Relaxed crystal structures

IrP2 (Fdd2), relaxed in r2SCAN:
{"group": "Fdd2", "cell": {"a": 9.666, "b": 11.627, "c": 6.546}, "sites": [["Ir", "8a", 0, 0, 0.282], ["Ir", "8a", 0, 0, 0.7235], ["P", "16b", 0.8257, 0.061, 0.4977], ["P", "16b", 0.8522, 0.06, 0.0073]]}

IrP2 (C2/c), relaxed in r2SCAN:
{"group": "C2/c", "cell": {"a": 9.642, "b": 6.557, "c": 11.62, "beta": 89.99}, "sites": [["Ir", "4e", 0, 0.2801, 0.25], ["Ir", "4e", 0, 0.7163, 0.25], ["Ir", "8f", 0.259, 0.529, 0.5006], ["P", "8f", 0.8231, 0.4931, 0.3118], ["P", "8f", 0.8554, 0.0028, 0.3091], ["P", "8f", 0.076, 0.7373, 0.439], ["P", "8f", 0.1026, 0.2618, 0.4401]]}

IrP2 (Fdd2), relaxed in r2SCAN:
{"group": "Fdd2", "cell": {"a": 9.635, "b": 34.853, "c": 6.559}, "sites": [["Ir", "8a", 0, 0, 0.28], ["Ir", "8a", 0, 0, 0.7161], ["Ir", "16b", 0.2588, 0.0836, 0.5304], ["Ir", "16b", 0.2412, 0.0832, 0.9698], ["P", "16b", 0.8232, 0.0206, 0.4931], ["P", "16b", 0.8555, 0.0197, 0.0026], ["P", "16b", 0.075, 0.0631, 0.7374], ["P", "16b", 0.1032, 0.0634, 0.2616], ["P", "16b", 0.4255, 0.104, 0.7624], ["P", "16b", 0.3949, 0.1031, 0.2384]]}
